Relaxed structures from a DFT study of the reaction H* + H* → H2(g) (recombinative desorption) at neighbouring atoms of two dimers in one row (Si-H and Si-H) on H-covered Si0.25Ge0.75(001)-2×1

They can include metastable forms and reference structures, such as a clean host or a free molecule. Learned potentials proposed many of the starting structures, and made any amorphous part.

A slab (Ge84H48Si28), relaxed in r2SCAN+rVV10 with the first 64 atoms held:
160
Lattice="15.8444 0 0 0 15.8444 0 0 0 25" pbc="T T F"
H 1.981 0.81 6
H 5.942 0.81 6
H 9.903 0.81 6
H 13.864 0.81 6
H 1.981 3.152 6
H 5.942 3.152 6
H 9.903 3.152 6
H 13.864 3.152 6
H 1.981 4.771 6
H 5.942 4.809 6.032
H 9.903 4.771 6
H 13.864 4.771 6
H 1.981 7.113 6
H 5.942 7.075 6.032
H 9.903 7.113 6
H 13.864 7.113 6
H 1.981 8.732 6
H 5.942 8.732 6
H 9.903 8.732 6
H 13.864 8.77 6.032
H 13.864 11.036 6.032
H 1.981 11.074 6
H 5.942 11.074 6
H 9.903 11.074 6
H 1.981 12.731 6.032
H 5.942 12.731 6.032
H 9.903 12.693 6
H 13.864 12.693 6
H 1.981 14.997 6.032
H 5.942 14.997 6.032
H 9.903 15.035 6
H 13.864 15.035 6
Ge 1.981 1.981 7
Ge 5.942 1.981 7
Ge 9.903 1.981 7
Ge 13.864 1.981 7
Ge 1.981 5.942 7
Si 5.942 5.942 7
Ge 9.903 5.942 7
Ge 13.864 5.942 7
Ge 1.981 9.903 7
Ge 5.942 9.903 7
Ge 9.903 9.903 7
Si 13.864 9.903 7
Si 1.981 13.864 7
Si 5.942 13.864 7
Ge 9.903 13.864 7
Ge 13.864 13.864 7
Ge 0 1.981 8.401
Ge 3.961 1.981 8.401
Si 7.922 1.981 8.401
Ge 11.883 1.981 8.401
Ge 0 5.942 8.401
Si 3.961 5.942 8.401
Ge 7.922 5.942 8.401
Ge 11.883 5.942 8.401
Ge 0 9.903 8.401
Ge 3.961 9.903 8.401
Ge 7.922 9.903 8.401
Si 11.883 9.903 8.401
Ge 0 13.864 8.401
Ge 3.961 13.864 8.401
Si 7.922 13.864 8.401
Ge 11.883 13.864 8.401
Si 7.889 0 9.719
Si 11.915 11.858 9.743
Ge 3.959 0 9.816
Ge 11.94 0 9.825
Si 15.814 0.003 9.791
Ge 7.885 3.935 9.788
Ge 3.997 3.992 9.782
Ge 11.918 3.963 9.819
Ge 15.805 3.96 9.811
Ge 0.004 7.923 9.822
Ge 3.966 7.894 9.794
Ge 7.896 7.922 9.814
Ge 11.92 7.948 9.787
Ge 3.952 11.88 9.82
Ge 7.899 11.91 9.788
Si 15.84 11.88 9.773
Ge 1.985 3.974 11.119
Ge 9.891 3.961 11.13
Si 1.992 7.951 11.125
Ge 9.915 7.955 11.144
Si 1.936 11.858 11.094
Ge 9.945 11.882 11.104
Si 1.936 15.83 11.075
Ge 9.856 15.812 11.081
Si 13.908 0.027 11.248
Ge 13.869 11.888 11.19
Ge 5.975 15.841 11.243
Ge 13.866 3.93 11.326
Ge 5.94 3.962 11.297
Ge 5.933 7.914 11.285
Ge 13.873 7.919 11.286
Ge 5.937 11.893 11.283
Ge 1.98 1.94 12.435
Si 1.982 9.911 12.406
Ge 1.985 13.852 12.406
Si 9.877 13.856 12.433
Ge 9.879 1.954 12.465
Ge 1.974 5.987 12.468
Ge 9.92 5.952 12.499
Si 9.912 9.925 12.46
Si 13.866 1.928 12.693
Ge 5.913 1.964 12.742
Ge 5.953 9.902 12.728
Ge 13.87 9.93 12.706
Ge 5.958 13.875 12.747
Ge 13.863 13.891 12.651
Ge 5.959 5.946 12.762
Ge 13.903 5.942 12.77
Si 3.833 13.879 13.943
Ge 11.744 13.876 13.929
Ge 8.02 1.941 14.049
Ge 11.798 1.948 13.973
Ge 0.078 1.975 13.975
Si 3.814 1.951 13.97
Ge 3.847 5.942 14.038
Si 0.144 5.974 14.009
Ge 0.151 9.876 13.959
Ge 3.815 9.915 13.958
Ge 8.074 9.924 14
Ge 11.754 9.917 13.983
Ge 0.106 13.856 13.979
Si 8.078 13.854 13.956
Ge 11.797 5.946 14.058
Ge 8.055 5.969 14.074
Ge 3.209 3.904 15.231
Ge 0.716 3.983 15.222
Si 0.725 7.91 15.213
Ge 0.755 11.872 15.241
Ge 3.241 11.933 15.21
Si 8.664 11.93 15.195
Ge 11.108 11.913 15.23
Ge 3.235 15.83 15.206
Si 8.664 15.778 15.208
Ge 11.11 15.825 15.243
Ge 8.688 3.94 15.31
Ge 11.184 3.925 15.276
Ge 3.169 7.944 15.269
Ge 11.126 7.948 15.288
Si 8.682 7.963 15.263
Ge 0.74 15.842 15.252
H 0.171 7.952 16.598
H 3.811 11.924 16.637
H 8.12 11.944 16.585
H 8.137 15.722 16.603
H 3.795 15.81 16.637
H 3.736 3.872 16.675
H 11.734 3.878 16.712
H 0.177 3.966 16.662
H 3.704 8.008 16.709
H 8.151 8.004 16.657
H 11.671 7.997 16.725
H 0.211 11.852 16.679
H 11.66 11.945 16.664
H 0.217 15.832 16.698
H 11.658 15.791 16.679
H 8.176 3.938 16.761

A slab (Ge84H46Si28), relaxed in r2SCAN+rVV10 with the first 64 atoms held:
158
Lattice="15.8444 0 0 0 15.8444 0 0 0 25" pbc="T T F"
H 1.981 0.81 6
H 5.942 0.81 6
H 9.903 0.81 6
H 13.864 0.81 6
H 1.981 3.152 6
H 5.942 3.152 6
H 9.903 3.152 6
H 13.864 3.152 6
H 1.981 4.771 6
H 5.942 4.809 6.032
H 9.903 4.771 6
H 13.864 4.771 6
H 1.981 7.113 6
H 5.942 7.075 6.032
H 9.903 7.113 6
H 13.864 7.113 6
H 1.981 8.732 6
H 5.942 8.732 6
H 9.903 8.732 6
H 13.864 8.77 6.032
H 13.864 11.036 6.032
H 1.981 11.074 6
H 5.942 11.074 6
H 9.903 11.074 6
H 1.981 12.731 6.032
H 5.942 12.731 6.032
H 9.903 12.693 6
H 13.864 12.693 6
H 1.981 14.997 6.032
H 5.942 14.997 6.032
H 9.903 15.035 6
H 13.864 15.035 6
Ge 1.981 1.981 7
Ge 5.942 1.981 7
Ge 9.903 1.981 7
Ge 13.864 1.981 7
Ge 1.981 5.942 7
Si 5.942 5.942 7
Ge 9.903 5.942 7
Ge 13.864 5.942 7
Ge 1.981 9.903 7
Ge 5.942 9.903 7
Ge 9.903 9.903 7
Si 13.864 9.903 7
Si 1.981 13.864 7
Si 5.942 13.864 7
Ge 9.903 13.864 7
Ge 13.864 13.864 7
Ge 0 1.981 8.401
Ge 3.961 1.981 8.401
Si 7.922 1.981 8.401
Ge 11.883 1.981 8.401
Ge 0 5.942 8.401
Si 3.961 5.942 8.401
Ge 7.922 5.942 8.401
Ge 11.883 5.942 8.401
Ge 0 9.903 8.401
Ge 3.961 9.903 8.401
Ge 7.922 9.903 8.401
Si 11.883 9.903 8.401
Ge 0 13.864 8.401
Ge 3.961 13.864 8.401
Si 7.922 13.864 8.401
Ge 11.883 13.864 8.401
Si 7.89 0 9.719
Si 11.913 11.857 9.745
Ge 3.958 0.001 9.815
Ge 11.942 0 9.823
Si 15.815 0.004 9.79
Ge 7.886 3.935 9.788
Ge 3.996 3.991 9.781
Ge 11.92 3.963 9.817
Ge 15.806 3.96 9.81
Ge 0.002 7.923 9.822
Ge 3.966 7.894 9.793
Ge 7.898 7.922 9.816
Ge 11.918 7.949 9.79
Ge 3.952 11.88 9.819
Ge 7.902 11.909 9.79
Si 15.84 11.88 9.773
Ge 1.985 3.974 11.118
Ge 9.893 3.96 11.127
Si 1.992 7.951 11.124
Si 1.936 11.858 11.094
Ge 9.944 11.878 11.113
Si 1.937 15.83 11.075
Ge 9.858 15.812 11.078
Si 13.91 0.028 11.246
Ge 9.912 7.96 11.156
Ge 13.87 11.888 11.19
Ge 5.975 15.841 11.241
Ge 13.868 3.929 11.325
Ge 5.94 3.96 11.295
Ge 5.932 7.912 11.284
Ge 13.873 7.918 11.288
Ge 5.938 11.893 11.282
Ge 1.98 1.94 12.434
Si 1.98 9.911 12.404
Ge 1.985 13.852 12.405
Si 9.879 13.856 12.433
Ge 9.88 1.954 12.461
Ge 1.974 5.986 12.467
Ge 9.926 5.953 12.5
Si 9.918 9.927 12.484
Ge 13.866 13.893 12.649
Si 13.867 1.928 12.692
Ge 5.914 1.964 12.741
Ge 5.945 9.901 12.726
Ge 13.872 9.93 12.707
Ge 5.955 13.875 12.744
Ge 5.957 5.943 12.76
Ge 13.905 5.939 12.77
Si 3.832 13.879 13.942
Ge 11.749 13.881 13.927
Ge 8.022 1.941 14.044
Ge 11.798 1.948 13.97
Ge 0.078 1.975 13.974
Si 3.815 1.951 13.969
Ge 3.846 5.941 14.036
Si 0.144 5.973 14.008
Ge 0.152 9.876 13.959
Ge 3.811 9.914 13.957
Ge 8.05 9.915 14.019
Ge 11.769 9.915 13.999
Ge 0.107 13.857 13.977
Si 8.073 13.86 13.951
Ge 11.803 5.942 14.06
Ge 8.049 5.965 14.073
Ge 3.21 3.903 15.23
Ge 0.717 3.983 15.221
Si 0.726 7.909 15.213
Ge 0.754 11.872 15.24
Ge 3.241 11.933 15.209
Si 8.673 11.933 15.162
Ge 11.115 11.918 15.228
Ge 3.235 15.83 15.205
Si 8.663 15.78 15.205
Ge 11.109 15.827 15.242
Ge 8.687 3.937 15.306
Ge 11.182 3.922 15.275
Ge 3.17 7.942 15.269
Ge 11.127 7.942 15.291
Si 8.681 7.952 15.259
Ge 0.74 15.842 15.251
H 0.171 7.951 16.597
H 3.811 11.923 16.636
H 8.134 15.726 16.6
H 3.795 15.81 16.636
H 3.737 3.872 16.674
H 11.733 3.873 16.711
H 0.178 3.966 16.661
H 3.705 8.007 16.708
H 11.678 7.983 16.726
H 0.211 11.853 16.678
H 11.663 11.963 16.663
H 0.218 15.831 16.697
H 11.657 15.794 16.677
H 8.174 3.932 16.756

A slab (Ge84H46Si28), relaxed in r2SCAN+rVV10 with the first 64 atoms held:
158
Lattice="15.8444 0 0 0 15.8444 0 0 0 25" pbc="T T F"
H 1.981 0.81 6
H 5.942 0.81 6
H 9.903 0.81 6
H 13.864 0.81 6
H 1.981 3.152 6
H 5.942 3.152 6
H 9.903 3.152 6
H 13.864 3.152 6
H 1.981 4.771 6
H 5.942 4.809 6.032
H 9.903 4.771 6
H 13.864 4.771 6
H 1.981 7.113 6
H 5.942 7.075 6.032
H 9.903 7.113 6
H 13.864 7.113 6
H 1.981 8.732 6
H 5.942 8.732 6
H 9.903 8.732 6
H 13.864 8.77 6.032
H 13.864 11.036 6.032
H 1.981 11.074 6
H 5.942 11.074 6
H 9.903 11.074 6
H 1.981 12.731 6.032
H 5.942 12.731 6.032
H 9.903 12.693 6
H 13.864 12.693 6
H 1.981 14.997 6.032
H 5.942 14.997 6.032
H 9.903 15.035 6
H 13.864 15.035 6
Ge 1.981 1.981 7
Ge 5.942 1.981 7
Ge 9.903 1.981 7
Ge 13.864 1.981 7
Ge 1.981 5.942 7
Si 5.942 5.942 7
Ge 9.903 5.942 7
Ge 13.864 5.942 7
Ge 1.981 9.903 7
Ge 5.942 9.903 7
Ge 9.903 9.903 7
Si 13.864 9.903 7
Si 1.981 13.864 7
Si 5.942 13.864 7
Ge 9.903 13.864 7
Ge 13.864 13.864 7
Ge 0 1.981 8.401
Ge 3.961 1.981 8.401
Si 7.922 1.981 8.401
Ge 11.883 1.981 8.401
Ge 0 5.942 8.401
Si 3.961 5.942 8.401
Ge 7.922 5.942 8.401
Ge 11.883 5.942 8.401
Ge 0 9.903 8.401
Ge 3.961 9.903 8.401
Ge 7.922 9.903 8.401
Si 11.883 9.903 8.401
Ge 0 13.864 8.401
Ge 3.961 13.864 8.401
Si 7.922 13.864 8.401
Ge 11.883 13.864 8.401
Si 7.891 0 9.721
Ge 3.964 0 9.819
Ge 11.942 0.001 9.825
Si 15.815 0.003 9.791
Ge 7.88 3.935 9.783
Ge 3.99 3.99 9.776
Ge 11.923 3.965 9.817
Ge 15.807 3.959 9.807
Ge 0.007 7.924 9.821
Ge 3.967 7.896 9.792
Ge 7.901 7.924 9.816
Ge 11.932 7.95 9.784
Ge 3.949 11.881 9.818
Ge 7.895 11.907 9.792
Si 11.905 11.85 9.756
Si 15.838 11.881 9.772
Ge 9.887 3.943 11.12
Ge 1.984 3.972 11.119
Si 1.995 7.954 11.125
Ge 9.926 7.972 11.143
Si 1.934 11.861 11.093
Ge 9.926 11.875 11.13
Si 1.939 15.828 11.074
Ge 9.859 15.798 11.078
Si 13.91 0.024 11.247
Ge 13.87 11.895 11.19
Ge 5.931 3.948 11.285
Ge 13.872 3.924 11.322
Ge 5.936 7.926 11.283
Ge 13.879 7.927 11.29
Ge 5.929 11.909 11.283
Ge 5.982 15.829 11.251
Ge 1.982 1.938 12.434
Si 1.982 9.915 12.404
Ge 1.989 13.853 12.409
Si 9.865 13.855 12.446
Ge 9.881 1.943 12.462
Ge 1.977 5.987 12.465
Ge 9.954 5.956 12.473
Si 9.931 9.905 12.516
Si 13.87 1.925 12.69
Ge 5.914 1.961 12.74
Ge 5.931 5.941 12.728
Ge 5.943 9.916 12.724
Ge 13.88 9.942 12.708
Ge 13.855 13.893 12.658
Ge 13.925 5.938 12.756
Ge 5.988 13.873 12.774
Si 3.844 13.879 13.94
Ge 11.736 13.856 13.935
Si 3.816 1.948 13.969
Ge 8.023 1.931 14.046
Ge 11.803 1.934 13.968
Ge 0.081 1.972 13.975
Ge 3.844 5.94 14.04
Ge 8.023 5.928 14.031
Ge 11.828 5.931 14.044
Si 0.153 5.973 14.009
Ge 0.157 9.882 13.96
Ge 3.811 9.924 13.957
Ge 11.791 9.991 14.021
Si 8.106 13.79 13.995
Ge 0.105 13.857 13.975
Ge 8.016 10.104 14.066
Si 8.781 8.016 14.85
Ge 3.212 3.899 15.23
Ge 0.719 3.981 15.221
Si 0.73 7.912 15.209
Ge 11.185 7.963 15.233
Ge 0.757 11.878 15.243
Ge 3.243 11.94 15.214
Ge 3.238 15.826 15.205
Si 8.657 15.759 15.199
Ge 11.104 15.815 15.239
Ge 8.715 3.932 15.299
Ge 11.207 3.92 15.267
Ge 3.174 7.948 15.265
Ge 11.016 11.943 15.28
Ge 0.743 15.838 15.251
Si 8.537 11.991 15.519
H 0.179 7.951 16.596
H 3.813 11.923 16.64
H 11.724 11.977 16.648
H 8.143 15.737 16.601
H 3.797 15.812 16.637
H 3.74 3.874 16.674
H 11.742 3.888 16.709
H 0.18 3.968 16.661
H 8.178 3.988 16.739
H 3.702 8.008 16.707
H 11.505 7.96 16.736
H 0.209 11.853 16.679
H 0.219 15.833 16.697
H 11.659 15.8 16.673

A slab (Ge84H46Si28), relaxed in r2SCAN+rVV10 with the first 64 atoms held:
158
Lattice="15.8444 0 0 0 15.8444 0 0 0 25" pbc="T T F"
H 1.981 0.81 6
H 5.942 0.81 6
H 9.903 0.81 6
H 13.864 0.81 6
H 1.981 3.152 6
H 5.942 3.152 6
H 9.903 3.152 6
H 13.864 3.152 6
H 1.981 4.771 6
H 5.942 4.809 6.032
H 9.903 4.771 6
H 13.864 4.771 6
H 1.981 7.113 6
H 5.942 7.075 6.032
H 9.903 7.113 6
H 13.864 7.113 6
H 1.981 8.732 6
H 5.942 8.732 6
H 9.903 8.732 6
H 13.864 8.77 6.032
H 13.864 11.036 6.032
H 1.981 11.074 6
H 5.942 11.074 6
H 9.903 11.074 6
H 1.981 12.731 6.032
H 5.942 12.731 6.032
H 9.903 12.693 6
H 13.864 12.693 6
H 1.981 14.997 6.032
H 5.942 14.997 6.032
H 9.903 15.035 6
H 13.864 15.035 6
Ge 1.981 1.981 7
Ge 5.942 1.981 7
Ge 9.903 1.981 7
Ge 13.864 1.981 7
Ge 1.981 5.942 7
Si 5.942 5.942 7
Ge 9.903 5.942 7
Ge 13.864 5.942 7
Ge 1.981 9.903 7
Ge 5.942 9.903 7
Ge 9.903 9.903 7
Si 13.864 9.903 7
Si 1.981 13.864 7
Si 5.942 13.864 7
Ge 9.903 13.864 7
Ge 13.864 13.864 7
Ge 0 1.981 8.401
Ge 3.961 1.981 8.401
Si 7.922 1.981 8.401
Ge 11.883 1.981 8.401
Ge 0 5.942 8.401
Si 3.961 5.942 8.401
Ge 7.922 5.942 8.401
Ge 11.883 5.942 8.401
Ge 0 9.903 8.401
Ge 3.961 9.903 8.401
Ge 7.922 9.903 8.401
Si 11.883 9.903 8.401
Ge 0 13.864 8.401
Ge 3.961 13.864 8.401
Si 7.922 13.864 8.401
Ge 11.883 13.864 8.401
Si 7.887 0.001 9.714
Si 11.926 11.856 9.738
Ge 3.953 0.002 9.809
Ge 11.949 0 9.82
Si 15.818 0.004 9.787
Ge 7.885 3.934 9.789
Ge 4.001 3.992 9.785
Ge 11.92 3.962 9.819
Ge 15.805 3.96 9.811
Ge 3.96 7.892 9.792
Ge 7.888 7.925 9.82
Ge 15.843 7.921 9.821
Ge 11.903 7.959 9.807
Si 0 11.879 9.772
Ge 3.954 11.876 9.819
Ge 7.905 11.907 9.79
Ge 1.987 3.974 11.117
Ge 9.892 3.975 11.127
Si 1.987 7.946 11.123
Si 1.94 11.854 11.095
Ge 9.959 11.878 11.1
Si 1.937 15.831 11.075
Ge 9.859 15.834 11.064
Ge 5.969 0.006 11.228
Si 13.916 0.031 11.243
Ge 9.885 7.975 11.186
Ge 13.876 11.88 11.191
Ge 13.867 3.932 11.327
Ge 5.945 3.967 11.305
Ge 5.921 7.891 11.285
Ge 13.872 7.909 11.288
Ge 5.942 11.877 11.282
Ge 1.982 1.941 12.434
Si 1.981 9.905 12.403
Ge 1.988 13.851 12.403
Si 9.906 13.866 12.399
Ge 9.881 1.964 12.462
Ge 1.976 5.984 12.471
Ge 9.909 5.954 12.514
Si 9.93 9.97 12.534
Ge 13.886 13.892 12.635
Si 13.869 1.928 12.691
Ge 5.915 1.961 12.74
Ge 5.938 9.881 12.725
Ge 13.883 9.916 12.707
Ge 5.935 13.876 12.711
Ge 5.989 5.939 12.788
Ge 13.893 5.938 12.781
Si 3.832 13.878 13.943
Si 8.058 13.871 13.892
Ge 11.771 13.89 13.905
Ge 8.023 1.929 14.047
Ge 0.08 1.975 13.974
Si 3.817 1.951 13.968
Ge 11.801 1.954 13.969
Ge 3.856 5.938 14.033
Si 0.142 5.971 14.008
Ge 11.8 9.841 14.026
Ge 0.158 9.868 13.961
Ge 3.808 9.901 13.957
Ge 0.115 13.855 13.979
Ge 8.08 6.024 14.116
Ge 11.787 5.957 14.069
Ge 7.999 9.708 14.095
Si 8.782 11.824 14.748
Ge 3.213 3.904 15.23
Ge 0.719 3.982 15.223
Si 0.728 7.902 15.217
Ge 0.761 11.867 15.237
Ge 3.248 11.926 15.204
Ge 11.175 11.894 15.171
Ge 3.238 15.83 15.205
Si 8.685 15.755 15.196
Ge 11.127 15.82 15.233
Ge 8.674 3.942 15.299
Ge 11.173 3.925 15.273
Ge 3.171 7.932 15.274
Ge 11.042 7.915 15.341
Ge 0.743 15.842 15.251
Si 8.564 7.893 15.613
H 0.17 7.949 16.6
H 3.818 11.92 16.631
H 8.142 15.664 16.583
H 3.798 15.806 16.635
H 3.739 3.867 16.674
H 11.731 3.863 16.705
H 0.18 3.961 16.662
H 3.709 8.006 16.711
H 11.745 7.963 16.712
H 0.221 11.852 16.677
H 11.483 12 16.672
H 0.221 15.827 16.697
H 11.665 15.77 16.672
H 8.182 3.903 16.757
